Relaxed crystal structures

Ag2HgSiO4 (Fmm2), relaxed in HSE06:
{"group": "Fmm2", "cell": {"a": 6.675, "b": 6.693, "c": 10.464}, "sites": [["Ag", "8b", 0.25, 0.25, 0], ["Hg", "4a", 0, 0, 0.2411], ["Si", "4a", 0, 0, 0.7539], ["O", "8c", 0, 0.1962, 0.6596], ["O", "8d", 0.1989, 0, 0.8451]]}

Sr6Si2O9Te (Fm-3m), relaxed in HSE06:
{"group": "Fm-3m", "cell": {"a": 10.985}, "sites": [["Sr", "24e", 0.2192, 0, 0], ["Si", "8c", 0.25, 0.25, 0.25], ["O", "32f", 0.1625, 0.1625, 0.1625], ["O", "4a", 0, 0, 0], ["Te", "4b", 0.5, 0.5, 0.5]]}

Ga2SiO5 (Pnma), relaxed in HSE06:
{"group": "Pbnm", "cell": {"a": 7.711, "b": 7.92, "c": 5.923}, "sites": [["Ga", "4a", 0, 0, 0], ["Ga", "4c", 0.1363, 0.3494, 0.25], ["Si", "4c", 0.158, 0.3419, 0.75], ["O", "4c", 0.3614, 0.4028, 0.75], ["O", "4c", 0.3543, 0.4409, 0.25], ["O", "4c", 0.46, 0.0048, 0.75], ["O", "8d", 0.1257, 0.2281, 0.5215]]}

Ga2SiO5 (Pnnm), relaxed in HSE06:
{"group": "Pnnm", "cell": {"a": 7.74, "b": 7.853, "c": 5.982}, "sites": [["Ga", "4e", 0, 0, 0.2604], ["Ga", "4g", 0.1502, 0.3388, 0], ["Si", "4g", 0.3537, 0.8501, 0], ["O", "4g", 0.3689, 0.4114, 0], ["O", "4g", 0.155, 0.9344, 0], ["O", "2c", 0, 0.5, 0], ["O", "2d", 0, 0.5, 0.5], ["O", "8h", 0.1293, 0.2298, 0.2759]]}

Ga2SiO5 (P21/m), relaxed in HSE06:
{"group": "P2_1/m", "cell": {"a": 8.051, "b": 5.932, "c": 4.592, "beta": 119.37}, "sites": [["Ga", "2a", 0, 0, 0], ["Ga", "2e", 0.2775, 0.25, 0.7302], ["Si", "2e", 0.2581, 0.75, 0.72], ["O", "2e", 0.1103, 0.75, 0.8693], ["O", "2e", 0.1321, 0.25, 0.9367], ["O", "2e", 0.5307, 0.25, 0.9811], ["O", "4f", 0.2126, 0.5216, 0.4897]]}

ZnSnSiO5 (P21/m), relaxed in HSE06:
{"group": "P2_1/m", "cell": {"a": 8.553, "b": 6.246, "c": 4.676, "beta": 120.79}, "sites": [["Sn", "2a", 0, 0, 0], ["Zn", "2e", 0.2947, 0.25, 0.7592], ["Si", "2e", 0.255, 0.75, 0.7231], ["O", "2e", 0.1138, 0.75, 0.8734], ["O", "2e", 0.1372, 0.25, 0.9588], ["O", "2e", 0.5451, 0.25, 0.9794], ["O", "4f", 0.1991, 0.531, 0.4953]]}

ZnGa4SnSi3O15 (P21/m), relaxed in HSE06:
{"group": "P2_1/m", "cell": {"a": 8.16, "b": 6.04, "c": 13.891, "beta": 119.58}, "sites": [["Sn", "2a", 0, 0, 0], ["Zn", "2e", 0.2933, 0.25, 0.8993], ["Si", "2e", 0.2543, 0.75, 0.8934], ["O", "2e", 0.1149, 0.75, 0.9534], ["O", "2e", 0.1341, 0.25, 0.9787], ["O", "2e", 0.5394, 0.25, 1.0105], ["O", "4f", 0.1902, 0.527, 0.8178], ["Ga", "4f", 0.0075, -0.0002, 0.3361], ["Ga", "2e", 0.2921, 0.25, 0.2551], ["Ga", "2e", 0.7339, 0.75, 0.4248], ["Si", "2e", 0.2674, 0.75, 0.2479], ["Si", "2e", 0.7494, 0.25, 0.4258], ["O", "2e", 0.1295, 0.75, 0.3008], ["O", "2e", 0.9042, 0.25, 0.3833], ["O", "2e", 0.1514, 0.25, 0.3231], ["O", "2e", 0.8799, 0.75, 0.3587], ["O", "2e", 0.5417, 0.25, 0.3222], ["O", "2e", 0.4818, 0.75, 0.3377], ["O", "4f", 0.2164, 0.522, 0.1699], ["O", "4f", 0.7857, 0.4768, 0.4997]]}

ZnGa4GeSi3O15 (P21/m), relaxed in HSE06:
{"group": "P2_1/m", "cell": {"a": 8.091, "b": 5.909, "c": 13.701, "beta": 119.21}, "sites": [["Ge", "2a", 0, 0, 0], ["Zn", "2e", 0.2922, 0.25, 0.9053], ["Si", "2e", 0.2478, 0.75, 0.8966], ["O", "2e", 0.107, 0.75, 0.9578], ["O", "2e", 0.1162, 0.25, 0.9771], ["O", "2e", 0.545, 0.25, 0.0067], ["O", "4f", 0.183, 0.5248, 0.8195], ["Ga", "4f", 0.016, 0.0004, 0.3357], ["Ga", "2e", 0.2905, 0.25, 0.2444], ["Ga", "2e", 0.7286, 0.75, 0.4179], ["Si", "2e", 0.2623, 0.75, 0.2342], ["Si", "2e", 0.745, 0.25, 0.421], ["O", "2e", 0.1407, 0.75, 0.2991], ["O", "2e", 0.9089, 0.25, 0.3837], ["O", "2e", 0.1602, 0.25, 0.321], ["O", "2e", 0.8908, 0.75, 0.3609], ["O", "2e", 0.5416, 0.25, 0.3118], ["O", "2e", 0.481, 0.75, 0.3157], ["O", "4f", 0.2042, 0.5184, 0.1545], ["O", "4f", 0.7737, 0.4783, 0.4961]]}

In2Ga4Si3O15 (P21/m), relaxed in HSEsol:
{"group": "P2_1/m", "cell": {"a": 8.093, "b": 6.054, "c": 13.997, "beta": 119.46}, "sites": [["In", "2a", 0, 0, 0], ["In", "2e", 0.2935, 0.25, 0.8992], ["Si", "2e", 0.2364, 0.75, 0.8863], ["O", "2e", 0.0824, 0.75, 0.9283], ["O", "2e", 0.1515, 0.25, 0.983], ["O", "2e", 0.5642, 0.25, 0.0067], ["O", "4f", 0.2049, 0.5329, 0.8107], ["Ga", "4f", 0.0084, 0, 0.3423], ["Ga", "2e", 0.2807, 0.25, 0.251], ["Ga", "2e", 0.7296, 0.75, 0.4277], ["Si", "2e", 0.2684, 0.75, 0.2533], ["Si", "2e", 0.7448, 0.25, 0.4275], ["O", "2e", 0.1128, 0.75, 0.2966], ["O", "2e", 0.9015, 0.25, 0.3859], ["O", "2e", 0.1395, 0.25, 0.3208], ["O", "2e", 0.8717, 0.75, 0.359], ["O", "2e", 0.5349, 0.25, 0.329], ["O", "2e", 0.4774, 0.75, 0.3532], ["O", "4f", 0.227, 0.5264, 0.1781], ["O", "4f", 0.788, 0.4764, 0.5019]]}

ZnGa4SnSi3O15 (P21/m), relaxed in HSE06:
{"group": "P2_1/m", "cell": {"a": 7.864, "b": 6.033, "c": 12.196, "beta": 100.38}, "sites": [["Sn", "2a", 0, 0, 0], ["Zn", "2e", 0.5825, 0.25, 0.8954], ["Si", "2e", 0.6212, 0.75, 0.8877], ["O", "2e", 0.8428, 0.75, 0.9246], ["O", "2e", 0.8397, 0.25, 0.9602], ["O", "2e", 0.4348, 0.25, -0.0038], ["O", "4f", 0.5722, 0.5291, 0.8134], ["Ga", "4f", 0.5809, 0.0013, 0.3304], ["Ga", "2e", 0.9214, 0.25, 0.2426], ["Ga", "2e", 0.2596, 0.75, 0.4329], ["Si", "2e", 0.9024, 0.75, 0.236], ["Si", "2e", 0.2779, 0.25, 0.437], ["O", "2e", 0.7146, 0.75, 0.2741], ["O", "2e", 0.4619, 0.25, 0.392], ["O", "2e", 0.726, 0.25, 0.3005], ["O", "2e", 0.4501, 0.75, 0.3662], ["O", "2e", 0.1242, 0.25, 0.3332], ["O", "2e", 0.0527, 0.75, 0.3407], ["O", "4f", 0.9158, 0.5234, 0.1584], ["O", "4f", 0.2714, 0.4781, 0.5111]]}

Ga2SiO5 (C2/m), relaxed in HSE06:
{"group": "C2/m", "cell": {"a": 16.04, "b": 5.96, "c": 4.654, "beta": 119.97}, "sites": [["Ga", "4e", 0.25, 0.25, 0], ["Ga", "4i", 0.1207, 0, 0.2827], ["Si", "4i", 0.6145, 0, 0.2735], ["O", "4i", 0.1891, 0, 0.0619], ["O", "4i", 0.6836, 0, 0.1072], ["O", "2a", 0, 0, 0], ["O", "2b", 0, 0.5, 0], ["O", "8j", 0.1446, 0.2741, 0.508]]}

Ga5IrSi3O15 (P21/m), relaxed in HSEsol:
{"group": "P2_1/m", "cell": {"a": 7.659, "b": 5.969, "c": 11.919, "beta": 98.91}, "sites": [["Ir", "2a", 0, 0, 0], ["Ga", "2e", 0.5987, 0.25, 0.9036], ["Si", "2e", 0.6403, 0.75, 0.8951], ["O", "2e", 0.858, 0.75, 0.9159], ["O", "2e", 0.8216, 0.25, 0.9802], ["O", "2e", 0.4222, 0.25, 0.985], ["O", "4f", 0.5784, 0.5215, 0.8241], ["Ga", "4f", 0.581, 0.0014, 0.3272], ["Ga", "2e", 0.9261, 0.25, 0.23], ["Ga", "2e", 0.2515, 0.75, 0.436], ["Si", "2e", 0.9053, 0.75, 0.2333], ["Si", "2e", 0.2698, 0.25, 0.4402], ["O", "2e", 0.7072, 0.75, 0.2674], ["O", "2e", 0.4522, 0.25, 0.3849], ["O", "2e", 0.7182, 0.25, 0.2878], ["O", "2e", 0.4424, 0.75, 0.3623], ["O", "2e", 0.1052, 0.25, 0.3441], ["O", "2e", 0.0431, 0.75, 0.3463], ["O", "4f", 0.9244, 0.527, 0.1562], ["O", "4f", 0.2722, 0.4798, 0.5171]]}

Ga5IrSi3O15 (P21/m), relaxed in HSE06:
{"group": "P2_1/m", "cell": {"a": 7.734, "b": 6.002, "c": 12.025, "beta": 98.88}, "sites": [["Ir", "2a", 0, 0, 0], ["Ga", "2e", 0.5998, 0.25, 0.9039], ["Si", "2e", 0.6389, 0.75, 0.8956], ["O", "2e", 0.8552, 0.75, 0.9176], ["O", "2e", 0.8224, 0.25, 0.9787], ["O", "2e", 0.4248, 0.25, 0.9856], ["O", "4f", 0.5772, 0.5223, 0.8247], ["Ga", "4f", 0.582, 0.0014, 0.3273], ["Ga", "2e", 0.9268, 0.25, 0.2314], ["Ga", "2e", 0.2525, 0.75, 0.4343], ["Si", "2e", 0.9066, 0.75, 0.2333], ["Si", "2e", 0.2709, 0.25, 0.4391], ["O", "2e", 0.7105, 0.75, 0.2685], ["O", "2e", 0.4523, 0.25, 0.3842], ["O", "2e", 0.7198, 0.25, 0.2892], ["O", "2e", 0.4435, 0.75, 0.3613], ["O", "2e", 0.1073, 0.25, 0.3437], ["O", "2e", 0.0451, 0.75, 0.3448], ["O", "4f", 0.925, 0.5266, 0.1567], ["O", "4f", 0.2732, 0.4794, 0.5156]]}

Ga5IrSi3O15 (P-1), relaxed in HSE06:
{"group": "P-1", "cell": {"a": 7.744, "b": 6.006, "c": 12.066, "alpha": 89.6, "beta": 99.6, "gamma": 89.36}, "sites": [["Ga", "1a", 0, 0, 0], ["Ga", "1c", 0, 0.5, 0], ["Ga", "2i", 0.6122, 0.2556, 0.8997], ["Si", "2i", 0.6321, 0.7522, 0.8984], ["O", "2i", 0.8454, 0.7537, 0.9377], ["O", "2i", 0.844, 0.2516, 0.964], ["O", "2i", 0.457, 0.2501, 0.9934], ["O", "2i", 0.5824, 0.5291, 0.8233], ["O", "2i", 0.5796, 0.9818, 0.8237], ["Ir", "2i", 0.5821, -0.0007, 0.3293], ["Ga", "2i", 0.5831, 0.4992, 0.3288], ["Ga", "2i", 0.9254, 0.2492, 0.2322], ["Ga", "2i", 0.2467, 0.7452, 0.4329], ["Si", "2i", 0.901, 0.7487, 0.23], ["Si", "2i", 0.2729, 0.2484, 0.4371], ["O", "2i", 0.7025, 0.7401, 0.2619], ["O", "2i", 0.4635, 0.2572, 0.3945], ["O", "2i", 0.7271, 0.2627, 0.2946], ["O", "2i", 0.4345, 0.7359, 0.3591], ["O", "2i", 0.124, 0.2408, 0.3315], ["O", "2i", 0.0373, 0.749, 0.3436], ["O", "2i", 0.923, 0.524, 0.1549], ["O", "2i", 0.9172, 0.9766, 0.1551], ["O", "2i", 0.2633, 0.4727, 0.5129], ["O", "2i", 0.2669, 0.018, 0.5127]]}

Ga5IrSi3O15 (P21/m), relaxed in HSE06:
{"group": "P2_1/m", "cell": {"a": 7.644, "b": 6.016, "c": 12.094, "beta": 98.5}, "sites": [["Ir", "2a", 0, 0, 0], ["Ga", "2e", 0.6264, 0.25, 0.8917], ["Si", "2e", 0.6104, 0.75, 0.8974], ["O", "2e", 0.821, 0.75, 0.9541], ["O", "2e", 0.8703, 0.25, 0.9119], ["O", "2e", 0.522, 0.25, 0.0138], ["O", "4f", 0.5789, 0.5222, 0.8208], ["Ga", "4f", 0.585, 0.4978, 0.33], ["Ga", "2e", 0.9273, 0.75, 0.2264], ["Ga", "2e", 0.2513, 0.25, 0.4337], ["Si", "2e", 0.9065, 0.25, 0.2276], ["Si", "2e", 0.2637, 0.75, 0.4383], ["O", "2e", 0.7221, 0.25, 0.2785], ["O", "2e", 0.4433, 0.75, 0.3781], ["O", "2e", 0.7101, 0.75, 0.2818], ["O", "2e", 0.458, 0.25, 0.3765], ["O", "2e", 0.0927, 0.75, 0.3473], ["O", "2e", 0.0678, 0.25, 0.3248], ["O", "4f", 0.9047, 0.0255, 0.1493], ["O", "4f", 0.2644, 0.9812, 0.5138]]}
